Relaxed structures: F-43m AlAs(110) on Fm-3m AgCl(100)

2 cells of AlAs(110) on 3 of AgCl(100), with [1-10] along [011]; the film is strained by +3.0% and −2.9% in the plane and −0.5% along its normal. The learned potential PET-MAD placed the film on the substrate, for up to three pairs of terminations. DFT then relaxed up to 6 Å on each side of the interface, with the rest of the substrate held and the rest of the film rigid, and the same atoms of each slab alone.

The interface (24 Ag, 18 Al, 18 As and 24 Cl atoms), relaxed in r2SCAN+rVV10:
84
Lattice="3.8906 0 0 0 11.6717 0 0 0 51.84" pbc="T T F"
Cl 0.009 0.025 6.773
Cl 0.009 3.916 6.773
Cl 0.009 7.806 6.773
Ag 1.954 1.965 6.983
Ag 1.954 5.856 6.983
Ag 1.954 9.746 6.983
Ag 0.022 0.02 9.552
Ag 0.022 3.911 9.552
Ag 0.022 7.801 9.552
Cl 1.968 1.969 9.681
Cl 1.968 5.86 9.681
Cl 1.968 9.75 9.681
Cl 0 0 12.401
Ag 1.945 1.945 12.401
Cl 0 3.891 12.401
Ag 1.945 5.836 12.401
Cl 0 7.781 12.401
Ag 1.945 9.726 12.401
Ag 0 0 15.152
Cl 1.945 1.945 15.152
Ag 0 3.891 15.152
Cl 1.945 5.836 15.152
Ag 0 7.781 15.152
Cl 1.945 9.726 15.152
Cl 0 0 17.903
Ag 1.945 1.945 17.903
Cl 0 3.891 17.903
Ag 1.945 5.836 17.903
Cl 0 7.781 17.903
Ag 1.945 9.726 17.903
Ag 0 0 20.654
Cl 1.945 1.945 20.654
Ag 0 3.891 20.654
Cl 1.945 5.836 20.654
Ag 0 7.781 20.654
Cl 1.945 9.726 20.654
Ag 0.763 1.544 22.972
Cl 3.67 3.944 23.304
Ag 1.561 9.099 23.295
Cl 3.643 10.878 23.431
Ag 1.633 5.517 23.861
Cl 3.327 7.441 24.179
Cl 1.879 1.621 25.241
Ag 3.778 0.023 26.138
Ag 3.546 7.616 26.658
Cl 1.75 4.503 26.935
Cl 1.714 9.88 27.083
Ag 3.753 2.654 27.157
As 3.668 0.836 28.91
Al 1.745 5.378 29.021
As 3.691 6.775 28.972
Al 1.723 11.093 29.025
Al 3.671 2.281 30.888
As 1.727 3.756 30.865
Al 3.672 8.156 30.95
As 1.727 9.616 30.956
As 3.67 0.878 32.911
Al 1.724 5.2 32.884
As 3.67 6.683 32.916
Al 1.725 11.077 32.922
Al 3.668 2.303 34.899
As 1.724 3.781 34.899
Al 3.668 8.139 34.899
As 1.724 9.617 34.899
As 3.669 0.863 36.892
Al 1.723 5.221 36.892
As 3.669 6.699 36.892
Al 1.723 11.057 36.892
Al 3.668 2.303 38.885
As 1.724 3.781 38.885
Al 3.668 8.139 38.885
As 1.724 9.617 38.885
As 3.671 0.89 40.894
Al 1.726 5.237 40.854
As 3.671 6.726 40.894
Al 1.726 11.073 40.854
As 1.73 3.774 42.843
As 1.73 9.61 42.843
Al 3.676 2.292 42.958
Al 3.676 8.128 42.958
Al 1.726 5.665 44.355
Al 1.726 11.501 44.355
As 3.673 1.026 45.057
As 3.673 6.862 45.057

The strained slab of F-43m AlAs(110) alone (18 Al and 18 As atoms), relaxed in r2SCAN+rVV10:
36
Lattice="3.8906 0 0 0 11.6717 0 0 0 30.24" pbc="T T F"
As 3.648 1.03 6.94
As 3.648 6.867 6.94
Al 1.703 5.66 7.642
Al 1.703 11.495 7.642
Al 3.648 2.292 9.051
Al 3.648 8.128 9.051
As 1.703 3.776 9.158
As 1.703 9.611 9.158
As 3.648 0.895 11.114
As 3.648 6.731 11.114
Al 1.703 5.239 11.155
Al 1.703 11.075 11.155
Al 3.647 2.311 13.127
As 1.703 3.788 13.128
Al 3.647 8.147 13.127
As 1.703 9.624 13.128
As 3.648 0.87 15.12
Al 1.701 5.229 15.12
As 3.648 6.706 15.12
Al 1.701 11.065 15.12
Al 3.647 2.311 17.113
As 1.703 3.788 17.113
Al 3.647 8.147 17.113
As 1.703 9.624 17.113
As 3.65 0.897 19.122
Al 1.704 5.245 19.083
As 3.65 6.733 19.122
Al 1.704 11.081 19.083
As 1.708 3.781 21.072
As 1.708 9.617 21.072
Al 3.654 2.3 21.186
Al 3.654 8.136 21.186
Al 1.705 5.672 22.583
Al 1.705 11.508 22.583
As 3.651 1.034 23.286
As 3.651 6.87 23.286
